Relaxed surfaces of MgZr4N5 (I4/m)

Miller indices refer to the conventional cell with roughly a = 7.2 Å, c = 4.5 Å. A slab's termination, or an adsorbate's site, needn't be the most stable one. Unless it was free, the lattice is the bulk crystal's, which may come from another functional.

A (001) slab with H added as an adsorbate (1 H, 4 Mg, 20 N and 16 Zr atoms), relaxed in RPBE with the first 20 atoms held:
41
Lattice="7.2597 0 0 0 7.2597 0 0 0 21.8568" pbc="T T F"
N 0 0 6.206
N 2.913 1.433 6.239
N 5.827 2.913 6.239
N 1.433 4.347 6.239
N 4.347 5.827 6.239
Mg 3.63 3.63 6.3
Zr 5.077 0.761 6.371
Zr 0.761 2.183 6.371
Zr 6.499 5.077 6.371
Zr 2.183 6.499 6.371
Mg 0 0 8.523
N 5.113 0.701 8.47
N 0.701 2.147 8.47
N 6.559 5.113 8.47
N 2.147 6.559 8.47
Zr 2.898 1.49 8.588
Zr 5.77 2.898 8.588
N 3.63 3.63 8.566
Zr 1.49 4.362 8.588
Zr 4.362 5.77 8.588
Zr 5.116 0.736 10.772
Zr 0.752 2.196 10.778
Zr 6.537 5.104 10.78
Zr 2.132 6.495 10.773
N 7.259 7.259 10.793
N 2.924 1.477 10.904
N 5.785 2.923 10.896
Mg 3.599 3.645 10.867
N 1.463 4.34 10.881
N 4.333 5.787 10.906
Zr 2.861 1.459 13.003
Zr 5.804 2.872 13.002
Zr 4.378 5.809 13.005
Mg 0 0.012 13.071
N 5.052 0.721 13.105
N 0.712 2.192 13.081
N 3.649 3.631 13.12
N 6.524 5.061 13.089
N 2.198 6.558 13.096
Zr 1.422 4.411 13.246
H 1.468 4.351 15.19

A (001) slab with Cl added as an adsorbate (1 Cl, 4 Mg, 20 N and 16 Zr atoms), relaxed in RPBE with the first 20 atoms held:
41
Lattice="7.2597 0 0 0 7.2597 0 0 0 21.8568" pbc="T T F"
N 0 0 6.206
N 2.913 1.433 6.239
N 5.827 2.913 6.239
N 1.433 4.347 6.239
N 4.347 5.827 6.239
Mg 3.63 3.63 6.3
Zr 5.077 0.761 6.371
Zr 0.761 2.183 6.371
Zr 6.499 5.077 6.371
Zr 2.183 6.499 6.371
Mg 0 0 8.523
N 5.113 0.701 8.47
N 0.701 2.147 8.47
N 6.559 5.113 8.47
N 2.147 6.559 8.47
Zr 2.898 1.49 8.588
Zr 5.77 2.898 8.588
N 3.63 3.63 8.566
Zr 1.49 4.362 8.588
Zr 4.362 5.77 8.588
Zr 5.115 0.735 10.77
Zr 0.75 2.185 10.776
Zr 6.534 5.105 10.777
Zr 2.136 6.498 10.773
N 7.257 7.258 10.789
N 2.925 1.473 10.901
N 5.787 2.921 10.893
Mg 3.603 3.641 10.865
N 1.466 4.34 10.919
N 4.336 5.787 10.905
Zr 2.867 1.455 13.002
Zr 5.804 2.87 12.999
Zr 4.383 5.807 13.004
Mg 0.001 0.009 13.07
N 5.056 0.716 13.1
N 0.712 2.187 13.063
N 3.655 3.626 13.104
N 6.524 5.059 13.065
N 2.201 6.561 13.069
Zr 1.429 4.401 13.231
Cl 1.469 4.368 15.723

A (001) slab with Cl added as an adsorbate (1 Cl, 4 Mg, 20 N and 16 Zr atoms), relaxed in RPBE with the first 20 atoms held:
41
Lattice="7.2597 0 0 0 7.2597 0 0 0 21.8568" pbc="T T F"
N 0 0 6.206
N 2.913 1.433 6.239
N 5.827 2.913 6.239
N 1.433 4.347 6.239
N 4.347 5.827 6.239
Mg 3.63 3.63 6.3
Zr 5.077 0.761 6.371
Zr 0.761 2.183 6.371
Zr 6.499 5.077 6.371
Zr 2.183 6.499 6.371
Mg 0 0 8.523
N 5.113 0.701 8.47
N 0.701 2.147 8.47
N 6.559 5.113 8.47
N 2.147 6.559 8.47
Zr 2.898 1.49 8.588
Zr 5.77 2.898 8.588
N 3.63 3.63 8.566
Zr 1.49 4.362 8.588
Zr 4.362 5.77 8.588
N 0 0 10.77
Zr 5.098 0.742 10.776
Zr 0.756 2.139 10.771
Zr 6.504 5.121 10.771
Zr 2.161 6.518 10.776
N 2.919 1.473 10.937
N 5.784 2.928 10.907
Mg 3.63 3.63 10.884
N 1.476 4.331 10.907
N 4.341 5.787 10.937
N 5.12 0.741 12.979
Zr 5.809 2.869 13.005
Zr 1.451 4.391 13.005
N 2.14 6.518 12.979
Mg 0 0 13.058
Zr 2.868 1.405 13.13
N 0.725 2.189 13.116
N 6.535 5.071 13.116
Zr 4.392 5.854 13.13
N 3.63 3.63 13.174
Cl 3.63 0 15.493

A (001) slab with N added as an adsorbate (4 Mg, 21 N and 16 Zr atoms), relaxed in RPBE with the first 20 atoms held:
41
Lattice="7.2597 0 0 0 7.2597 0 0 0 21.8568" pbc="T T F"
N 0 0 6.206
N 2.913 1.433 6.239
N 5.827 2.913 6.239
N 1.433 4.347 6.239
N 4.347 5.827 6.239
Mg 3.63 3.63 6.3
Zr 5.077 0.761 6.371
Zr 0.761 2.183 6.371
Zr 6.499 5.077 6.371
Zr 2.183 6.499 6.371
Mg 0 0 8.523
N 5.113 0.701 8.47
N 0.701 2.147 8.47
N 6.559 5.113 8.47
N 2.147 6.559 8.47
Zr 2.898 1.49 8.588
Zr 5.77 2.898 8.588
N 3.63 3.63 8.566
Zr 1.49 4.362 8.588
Zr 4.362 5.77 8.588
Zr 5.101 0.746 10.766
Zr 0.735 2.146 10.774
Mg 3.643 3.592 10.824
Zr 6.524 5.093 10.765
Zr 2.149 6.534 10.772
N 0.006 7.256 10.784
N 2.914 1.463 10.91
N 5.796 2.919 10.895
N 1.475 4.336 10.903
N 4.333 5.779 10.891
Mg 0.021 0.01 13.047
N 5.124 0.644 13.05
N 3.587 3.7 12.99
Zr 1.386 4.406 13
Zr 4.42 5.859 12.989
Zr 2.879 1.48 13.112
N 0.715 2.21 13.123
Zr 5.761 2.839 13.097
N 6.541 5.058 13.108
N 2.206 6.549 13.129
N 3.925 3 14.267

A (001) slab with N added as an adsorbate (4 Mg, 21 N and 16 Zr atoms), relaxed in RPBE with the first 20 atoms held:
41
Lattice="7.2597 0 0 0 7.2597 0 0 0 21.8568" pbc="T T F"
N 0 0 6.206
N 2.913 1.433 6.239
N 5.827 2.913 6.239
N 1.433 4.347 6.239
N 4.347 5.827 6.239
Mg 3.63 3.63 6.3
Zr 5.077 0.761 6.371
Zr 0.761 2.183 6.371
Zr 6.499 5.077 6.371
Zr 2.183 6.499 6.371
Mg 0 0 8.523
N 5.113 0.701 8.47
N 0.701 2.147 8.47
N 6.559 5.113 8.47
N 2.147 6.559 8.47
Zr 2.898 1.49 8.588
Zr 5.77 2.898 8.588
N 3.63 3.63 8.566
Zr 1.49 4.362 8.588
Zr 4.362 5.77 8.588
N 0 0.001 10.799
Zr 5.096 0.75 10.761
Zr 0.776 2.157 10.776
Mg 3.612 3.629 10.84
Zr 6.536 5.111 10.768
Zr 2.152 6.519 10.766
N 2.931 1.468 10.912
N 5.787 2.927 10.885
N 1.477 4.344 10.913
N 4.343 5.795 10.882
Zr 5.735 2.898 12.979
Zr 4.382 5.819 12.983
N 5.02 0.725 13.114
Zr 2.85 1.441 13.114
N 0.605 2.093 13.082
N 3.711 3.685 13.073
Zr 1.462 4.337 13.104
N 6.531 5.053 13.106
N 2.192 6.518 13.122
Mg 7.23 7.192 13.057
N 1.389 2.514 14.265

A (001) slab with N added as an adsorbate (4 Mg, 21 N and 16 Zr atoms), relaxed in RPBE with the first 20 atoms held:
41
Lattice="7.2597 0 0 0 7.2597 0 0 0 21.8568" pbc="T T F"
N 0 0 6.206
N 2.913 1.433 6.239
N 5.827 2.913 6.239
N 1.433 4.347 6.239
N 4.347 5.827 6.239
Mg 3.63 3.63 6.3
Zr 5.077 0.761 6.371
Zr 0.761 2.183 6.371
Zr 6.499 5.077 6.371
Zr 2.183 6.499 6.371
Mg 0 0 8.523
N 5.113 0.701 8.47
N 0.701 2.147 8.47
N 6.559 5.113 8.47
N 2.147 6.559 8.47
Zr 2.898 1.49 8.588
Zr 5.77 2.898 8.588
N 3.63 3.63 8.566
Zr 1.49 4.362 8.588
Zr 4.362 5.77 8.588
Mg 3.625 3.63 10.742
Zr 5.099 0.739 10.776
Zr 0.74 2.161 10.774
Zr 6.521 5.1 10.777
Zr 2.16 6.52 10.775
N 0.001 7.259 10.799
N 2.918 1.444 10.908
N 5.814 2.918 10.909
N 1.444 4.343 10.909
N 4.343 5.814 10.911
N 3.637 3.63 12.731
N 5.056 0.702 13.114
Zr 2.889 1.484 13.077
N 0.7 2.202 13.109
Zr 5.789 2.888 13.07
Zr 1.486 4.368 13.083
N 6.555 5.053 13.118
Zr 4.368 5.784 13.076
N 2.205 6.557 13.113
Mg 0 7.254 13.062
N 3.594 3.628 14.17

A (001) slab with S added as an adsorbate (4 Mg, 20 N, 1 S and 16 Zr atoms), relaxed in RPBE with the first 20 atoms held:
41
Lattice="7.2597 0 0 0 7.2597 0 0 0 21.8568" pbc="T T F"
N 0 0 6.206
N 2.913 1.433 6.239
N 5.827 2.913 6.239
N 1.433 4.347 6.239
N 4.347 5.827 6.239
Mg 3.63 3.63 6.3
Zr 5.077 0.761 6.371
Zr 0.761 2.183 6.371
Zr 6.499 5.077 6.371
Zr 2.183 6.499 6.371
Mg 0 0 8.523
N 5.113 0.701 8.47
N 0.701 2.147 8.47
N 6.559 5.113 8.47
N 2.147 6.559 8.47
Zr 2.898 1.49 8.588
Zr 5.77 2.898 8.588
N 3.63 3.63 8.566
Zr 1.49 4.362 8.588
Zr 4.362 5.77 8.588
N 7.244 0 10.789
Zr 5.103 0.709 10.782
Zr 0.756 2.2 10.775
Zr 6.512 5.11 10.804
Zr 2.167 6.487 10.803
N 2.92 1.456 10.866
N 5.816 2.906 10.889
Mg 3.623 3.657 10.858
N 1.457 4.348 10.952
N 4.347 5.795 10.954
N 2.132 6.665 12.931
Zr 2.872 1.475 12.985
Zr 5.786 2.874 13.003
N 3.701 3.527 12.972
Mg 7.249 0.021 13.069
N 5.041 0.714 13.11
N 0.734 2.252 13.101
N 6.518 5.057 13.141
Zr 1.465 4.429 13.272
Zr 4.326 5.791 13.265
S 2.883 5.102 15.3

A (001) slab with S added as an adsorbate (4 Mg, 20 N, 1 S and 16 Zr atoms), relaxed in RPBE with the first 20 atoms held:
41
Lattice="7.2597 0 0 0 7.2597 0 0 0 21.8568" pbc="T T F"
N 0 0 6.206
N 2.913 1.433 6.239
N 5.827 2.913 6.239
N 1.433 4.347 6.239
N 4.347 5.827 6.239
Mg 3.63 3.63 6.3
Zr 5.077 0.761 6.371
Zr 0.761 2.183 6.371
Zr 6.499 5.077 6.371
Zr 2.183 6.499 6.371
Mg 0 0 8.523
N 5.113 0.701 8.47
N 0.701 2.147 8.47
N 6.559 5.113 8.47
N 2.147 6.559 8.47
Zr 2.898 1.49 8.588
Zr 5.77 2.898 8.588
N 3.63 3.63 8.566
Zr 1.49 4.362 8.588
Zr 4.362 5.77 8.588
Zr 5.112 0.739 10.789
Zr 0.754 2.206 10.793
Zr 6.541 5.093 10.807
Zr 2.132 6.488 10.794
N 7.255 7.254 10.803
N 2.921 1.476 10.922
N 5.792 2.918 10.908
Mg 3.579 3.653 10.902
N 1.447 4.351 10.852
N 4.335 5.793 10.928
Zr 2.857 1.467 13.034
Zr 5.808 2.883 13.03
Zr 4.37 5.807 13.04
Mg 0.003 0.005 13.105
N 5.046 0.726 13.099
N 0.715 2.191 13.058
N 3.672 3.624 13.127
N 6.482 5.057 13.063
N 2.218 6.581 13.063
Zr 1.43 4.406 13.523
S 1.445 4.4 15.81

A (100) slab (3 Mg, 15 N and 12 Zr atoms), relaxed in r2SCAN:
30
Lattice="4.5358 0 0 0 7.1989 0 0 0 25.1164" pbc="T T F"
N 0 0.502 7.518
Zr 2.268 0.487 7.643
N 2.268 5.699 8.235
Zr 0 5.698 8.374
N 0 3.624 9.038
Mg 2.268 3.682 9.059
N 2.268 1.499 9.518
Zr 0 1.515 9.565
N 0 6.485 10.413
Zr 2.268 6.464 10.461
N 2.268 4.309 11.15
Zr 0 4.348 11.17
N 0 2.126 11.801
Zr 2.268 2.126 11.787
Mg 0 0 12.558
N 2.268 0 12.558
N 0 5.072 13.315
Zr 2.268 5.073 13.329
Zr 0 2.851 13.946
N 2.268 2.89 13.967
N 0 0.714 14.704
Zr 2.268 0.735 14.656
Zr 0 5.684 15.552
N 2.268 5.7 15.599
Mg 2.268 3.517 16.057
N 0 3.575 16.078
Zr 0 1.501 16.743
N 2.268 1.5 16.881
Zr 2.268 6.712 17.474
N 0 6.697 17.598

A (310) slab with N20Zr16 beyond the crystal's formula (6 Mg, 50 N and 40 Zr atoms), relaxed in r2SCAN:
96
Lattice="9.0717 0 0 2.2679 11.3825 0 0 0 24.1718" pbc="T T F"
N 6.795 4.586 7.332
N 4.532 2.284 7.496
N 9.076 2.253 7.509
N 2.274 4.557 7.48
N 2.264 0.058 7.613
N 6.803 0.154 7.619
Zr 2.278 2.283 7.627
N 9.075 6.663 7.588
N 4.537 6.78 7.582
Zr 2.223 6.91 7.626
Zr 6.837 6.875 7.635
N 2.431 9.108 7.624
Mg 4.539 9.075 7.633
N 6.642 9.132 7.619
Zr 6.856 11.247 7.574
Zr 11.286 11.254 7.582
Zr 6.792 2.344 7.659
Zr 9.041 4.541 7.672
Zr 4.565 4.59 7.67
N 4.534 0.009 9.714
N 2.268 2.275 9.734
N 2.264 6.833 9.748
N 2.27 11.375 9.721
N 6.805 2.208 9.759
Zr 4.565 2.323 9.818
Zr 9.043 2.305 9.825
N 9.177 4.549 9.754
Mg 2.26 4.585 9.8
N 4.429 4.571 9.76
Zr 4.576 6.827 9.828
N 6.807 6.897 9.755
Zr 9.037 6.87 9.774
Zr 2.233 9.102 9.847
Zr 6.837 9.125 9.84
Zr 4.536 11.32 9.842
Zr 9.071 11.281 9.809
N 4.535 9.087 9.882
N 9.071 9.079 9.952
Zr 2.266 2.305 12.019
Zr 6.804 2.35 11.97
N 2.265 4.537 12.032
Zr 4.566 4.588 12.034
N 9.071 6.828 12.04
N 2.268 0 12.086
Mg 4.563 0.006 12.086
N 6.804 0 12.086
N 4.541 2.241 12.077
N 9.069 2.244 12.075
N 6.804 4.555 12.132
Zr 9.045 4.607 12.072
Zr 2.238 6.794 12.138
N 4.538 6.846 12.14
Zr 6.83 6.775 12.1
N 2.263 9.141 12.094
N 6.807 9.139 12.097
Mg 11.312 11.376 12.086
Zr 9.071 9.033 12.202
Zr 4.538 9.077 12.153
N 6.805 2.304 14.22
Zr 2.268 0.062 14.329
N 2.269 2.296 14.29
Zr 4.571 2.28 14.325
Zr 9.039 2.257 14.332
Zr 2.228 4.555 14.344
Zr 6.832 9.077 14.347
Zr 6.805 0.102 14.363
N 4.54 4.549 14.424
Zr 6.839 4.513 14.398
N 9.069 4.486 14.417
N 2.375 6.812 14.412
Mg 4.544 6.797 14.371
N 6.698 6.834 14.418
Zr 2.239 9.059 14.354
N 4.536 9.108 14.438
N 9.07 9.174 14.413
N 4.534 0.007 14.451
N 2.27 11.374 14.458
Mg 2.265 2.307 16.538
N 4.373 2.274 16.548
Zr 4.58 4.472 16.546
Zr 9.038 4.508 16.537
Zr 2.238 6.793 16.501
Zr 6.834 6.842 16.5
Zr 9.083 9.038 16.513
Zr 4.526 9.1 16.545
Zr 4.59 0.128 16.59
Zr 9.019 0.136 16.598
N 9.234 2.25 16.552
N 2.267 4.603 16.59
N 6.8 4.72 16.583
N 9.073 11.228 16.553
N 4.54 11.324 16.558
N 4.529 6.826 16.692
N 2.272 9.099 16.675
N 6.799 9.13 16.662
N 9.08 6.797 16.84

A (310) slab with N10Zr8 beyond the crystal's formula (8 Mg, 50 N and 40 Zr atoms), relaxed in r2SCAN:
98
Lattice="9.0717 0 0 2.2679 11.3825 0 0 0 24.1718" pbc="T T F"
N 4.534 2.277 7.453
N 9.074 2.25 7.453
N 2.271 4.571 7.529
N 6.8 4.598 7.529
N 4.535 6.792 7.541
N 2.27 0.039 7.601
N 6.801 0.141 7.62
Zr 2.276 2.262 7.617
Zr 6.795 2.313 7.619
Zr 4.525 4.598 7.649
N 9.074 6.679 7.558
Zr 2.213 6.932 7.634
Zr 6.861 6.919 7.634
N 2.429 9.11 7.613
Mg 4.537 9.076 7.61
N 6.644 9.119 7.617
Zr 6.85 11.249 7.572
Zr 11.292 11.258 7.573
Zr 9.084 4.541 7.663
N 2.269 2.293 9.736
N 6.802 2.306 9.734
N 2.265 11.372 9.726
N 6.806 11.375 9.721
Zr 4.532 2.28 9.794
Zr 9.076 2.259 9.801
Mg 2.263 4.578 9.805
N 4.531 4.569 9.758
Mg 6.809 4.585 9.802
N 9.077 4.557 9.766
N 2.268 6.818 9.776
N 6.805 6.817 9.775
Zr 4.535 6.864 9.819
Zr 9.074 6.9 9.802
Zr 2.239 9.121 9.832
Zr 6.833 9.118 9.834
Zr 4.536 11.316 9.834
Zr 9.071 11.291 9.803
N 4.536 9.09 9.878
N 9.072 9.094 9.95
Zr 2.27 2.284 12.009
Zr 6.802 2.283 11.981
N 2.267 4.532 12.005
N 6.805 4.536 12.008
N 2.268 0 12.086
Mg 4.546 0.002 12.085
N 6.804 0 12.086
N 4.537 2.222 12.078
N 9.07 2.223 12.079
Zr 4.539 4.578 12.068
Zr 9.069 4.575 12.076
Zr 2.265 6.805 12.104
Zr 6.806 6.808 12.096
N 2.267 9.161 12.094
N 6.805 9.16 12.093
Mg 11.329 11.38 12.087
N 9.071 6.846 12.164
N 4.537 6.85 12.167
Zr 4.534 9.098 12.163
Zr 9.074 9.099 12.191
N 6.803 2.289 14.222
Zr 2.267 0.067 14.337
N 2.268 2.292 14.294
Zr 4.565 2.261 14.339
Zr 9.043 2.264 14.337
N 4.538 0.011 14.446
Zr 6.804 0.091 14.368
Zr 2.269 4.518 14.352
Zr 6.802 4.482 14.37
N 4.536 4.565 14.396
N 9.07 4.566 14.396
N 2.273 6.813 14.413
Mg 4.541 6.805 14.367
N 6.798 6.825 14.406
Mg 9.066 6.797 14.369
Zr 2.272 9.102 14.378
N 4.534 9.089 14.435
Zr 6.8 9.123 14.37
N 9.073 9.077 14.438
N 9.069 0.008 14.45
Zr 4.591 4.45 16.538
Zr 9.014 4.464 16.537
Zr 2.279 6.785 16.523
Zr 6.792 6.841 16.509
Zr 4.583 0.124 16.599
Zr 9.025 0.133 16.6
Mg 2.267 2.306 16.562
N 4.375 2.272 16.559
N 9.232 2.264 16.555
N 2.268 4.59 16.631
N 6.801 4.703 16.613
N 4.533 6.811 16.643
N 9.075 6.785 16.643
Zr 4.528 9.12 16.555
Zr 9.08 9.07 16.553
N 9.074 11.242 16.552
N 4.534 11.344 16.57
N 2.27 9.106 16.719
N 6.802 9.132 16.718

A (310) slab with MgN5Zr2 beyond the crystal's formula (10 Mg, 50 N and 38 Zr atoms), relaxed in r2SCAN:
98
Lattice="9.0717 0 0 2.2679 11.3825 0 0 0 24.1718" pbc="T T F"
N 9.079 2.294 7.499
N 6.812 4.527 7.536
N 2.263 4.572 7.537
N 9.086 6.735 7.523
N 4.52 6.786 7.543
N 2.117 0.074 7.625
N 6.955 0.079 7.633
Zr 2.339 2.178 7.63
Zr 6.728 2.197 7.63
N 4.532 2.468 7.573
Zr 2.25 6.926 7.649
Zr 6.822 6.854 7.643
N 2.253 9.104 7.567
Mg 4.666 9.223 7.561
Mg 8.945 9.245 7.564
Zr 2.266 11.298 7.6
Zr 9.087 4.525 7.655
Zr 4.517 4.591 7.674
N 6.813 8.895 7.653
N 2.271 2.286 9.739
N 6.801 2.282 9.742
N 9.07 0.007 9.789
Zr 4.533 2.178 9.831
Zr 9.075 2.253 9.823
Mg 6.789 4.548 9.809
N 9.078 4.542 9.761
Mg 2.281 4.553 9.812
N 4.529 4.578 9.768
N 2.267 6.822 9.787
N 6.804 6.808 9.801
Zr 4.539 6.898 9.832
Zr 9.068 6.864 9.826
Zr 2.265 9.141 9.847
N 4.54 9.099 9.802
N 9.065 9.094 9.807
Zr 6.805 9.194 9.759
Zr 4.607 11.333 9.829
Zr 8.999 11.333 9.826
N 4.537 0.006 9.949
Zr 2.265 2.258 12.026
Zr 6.808 2.275 12.032
N 2.267 4.535 12.023
N 6.805 4.532 12.005
N 2.268 0 12.086
N 6.804 0 12.086
Mg 9.067 0.01 12.055
N 4.536 2.25 12.09
N 9.072 2.262 12.097
Zr 4.54 4.581 12.116
Zr 9.067 4.588 12.08
Zr 2.264 6.801 12.055
N 4.537 6.848 12.149
Zr 6.808 6.795 12.092
N 2.268 9.133 12.081
Zr 4.538 9.124 12.146
N 6.804 9.121 12.075
Zr 9.068 9.107 12.14
Mg 6.809 11.372 12.117
N 9.071 6.851 12.166
N 2.267 11.376 14.222
Zr 2.197 0.049 14.343
Zr 6.876 0.049 14.346
Zr 4.539 2.241 14.324
Zr 2.265 4.484 14.34
Zr 6.807 4.519 14.346
Zr 6.801 9.13 14.349
Zr 2.271 9.204 14.34
Zr 9.07 2.189 14.413
N 2.263 2.284 14.369
N 6.81 2.288 14.365
N 4.537 4.56 14.385
N 9.072 4.574 14.371
N 2.275 6.805 14.404
Mg 4.522 6.829 14.36
N 6.798 6.84 14.411
Mg 9.087 6.835 14.363
N 4.533 9.097 14.433
N 9.075 9.1 14.43
N 6.806 11.376 14.383
N 9.063 2.488 16.519
Zr 4.554 4.457 16.523
Zr 9.053 4.528 16.529
Zr 2.287 6.792 16.498
Zr 6.788 6.857 16.517
Zr 4.465 9.204 16.542
Zr 9.148 9.186 16.542
N 4.686 11.309 16.546
N 8.92 11.303 16.539
Zr 4.538 0.085 16.572
Mg 6.93 2.138 16.608
Mg 2.137 2.159 16.61
N 4.55 2.278 16.605
N 2.284 4.596 16.628
N 6.79 4.648 16.648
N 4.541 6.811 16.634
N 9.063 6.856 16.636
N 2.271 8.915 16.598
N 6.797 9.089 16.672

A (310) slab with N30Zr24 beyond the crystal's formula (4 Mg, 50 N and 40 Zr atoms), relaxed in r2SCAN:
94
Lattice="9.0717 0 0 2.2679 11.3825 0 0 0 24.1718" pbc="T T F"
N 6.801 4.534 7.304
N 4.531 2.286 7.498
N 9.078 2.291 7.508
N 2.274 4.555 7.467
Zr 2.259 11.156 7.547
Zr 6.814 11.172 7.539
N 2.264 0.16 7.62
N 6.81 0.154 7.6
Zr 2.27 2.311 7.606
Zr 6.804 2.313 7.626
Zr 9.019 4.579 7.648
N 4.545 6.673 7.621
N 9.065 6.665 7.602
Zr 2.282 6.97 7.614
Zr 6.792 6.985 7.619
Zr 4.591 4.576 7.662
N 2.273 9.101 7.684
N 6.8 9.121 7.677
N 4.536 0.005 9.689
N 6.807 2.192 9.742
N 2.268 2.273 9.724
N 9.17 4.55 9.745
N 2.27 6.845 9.745
N 6.804 6.923 9.745
N 2.269 11.371 9.693
Zr 4.575 2.298 9.794
Zr 9.034 2.303 9.791
Mg 2.264 4.598 9.771
N 4.439 4.56 9.759
Zr 4.573 6.872 9.797
Zr 9.037 6.888 9.76
Zr 2.262 9.105 9.829
Zr 6.809 9.138 9.825
Zr 4.535 11.285 9.769
Zr 9.073 11.27 9.781
N 4.534 9.094 10.001
N 9.073 9.084 9.992
N 4.532 2.247 12.048
N 9.076 2.25 12.044
Zr 2.264 2.298 11.98
Zr 6.808 2.34 11.959
N 2.268 4.538 12.038
Zr 4.567 4.59 12.034
N 9.072 6.826 12.033
N 2.268 0 12.086
Mg 4.548 0.007 12.09
N 6.804 0 12.086
N 6.803 4.557 12.139
Zr 9.046 4.612 12.067
Zr 2.237 6.792 12.138
N 4.535 6.844 12.134
Zr 6.829 6.77 12.105
N 2.271 9.136 12.123
N 6.799 9.133 12.128
Mg 11.327 11.375 12.082
Zr 9.067 9.042 12.213
Zr 4.539 9.084 12.191
N 2.269 2.288 14.171
N 6.803 2.299 14.179
Zr 9.066 2.244 14.347
Zr 4.542 2.278 14.343
Zr 2.269 0.098 14.403
Zr 6.802 0.112 14.39
Zr 2.231 4.51 14.375
N 4.534 4.537 14.427
Zr 6.839 4.495 14.412
N 9.072 4.459 14.427
N 2.365 6.823 14.413
Mg 4.54 6.784 14.401
N 6.706 6.832 14.427
Zr 2.228 9.084 14.377
N 4.536 9.11 14.447
Zr 6.841 9.08 14.381
N 9.069 9.191 14.429
N 4.535 0.011 14.479
N 2.268 11.378 14.483
N 4.531 2.281 16.488
N 9.075 2.262 16.494
Zr 2.213 6.807 16.509
Zr 6.857 6.803 16.524
Zr 9.072 9.069 16.545
Zr 4.545 0.226 16.625
Zr 9.062 0.21 16.633
Zr 4.522 4.412 16.558
Zr 9.083 4.398 16.553
N 2.259 4.71 16.551
N 6.81 4.718 16.57
Zr 4.533 9.072 16.566
N 4.54 11.222 16.552
N 9.066 11.228 16.572
N 4.529 6.827 16.705
N 2.273 9.096 16.674
N 6.797 9.091 16.664
N 9.074 6.848 16.868

A (310) slab with N10Zr8 beyond the crystal's formula (3 Mg, 25 N and 20 Zr atoms), relaxed in r2SCAN:
48
Lattice="4.5358 0 0 2.2679 11.3825 0 0 0 24.1718" pbc="T T F"
N 4.536 2.286 7.453
N 2.268 4.549 7.511
Zr 2.268 11.157 7.545
N 2.268 0.148 7.605
Zr 2.268 2.278 7.594
Zr 4.536 4.582 7.639
N 4.536 6.671 7.59
Zr 2.268 7.01 7.624
N 2.268 9.108 7.68
N 2.268 2.286 9.719
N 4.536 4.559 9.743
N 2.268 11.369 9.691
Zr 4.536 2.257 9.785
Mg 2.268 4.591 9.781
N 2.268 6.832 9.761
Zr 4.536 6.915 9.793
Zr 2.268 9.121 9.845
Zr 4.536 11.271 9.772
N 4.536 9.095 9.994
N 4.536 2.218 12.048
Zr 2.268 2.284 11.965
N 2.268 4.532 12.004
Mg 0 0 12.086
N 2.268 0 12.086
Zr 4.536 4.578 12.072
Zr 2.268 6.805 12.1
N 2.268 9.164 12.124
N 4.536 6.85 12.168
Zr 4.536 9.098 12.207
N 2.268 2.287 14.178
Zr 4.536 2.262 14.327
Zr 2.268 0.111 14.399
Zr 2.268 4.468 14.378
N 4.536 4.55 14.411
N 2.268 6.824 14.429
Mg 4.536 6.791 14.391
Zr 2.268 9.125 14.387
N 4.536 0.014 14.481
N 4.536 9.097 14.453
N 4.536 2.274 16.491
Zr 4.536 4.372 16.548
Zr 2.268 6.801 16.532
Zr 4.536 0.225 16.626
N 2.268 4.712 16.582
Zr 4.536 9.104 16.578
N 4.536 11.235 16.566
N 4.536 6.834 16.661
N 2.268 9.097 16.719
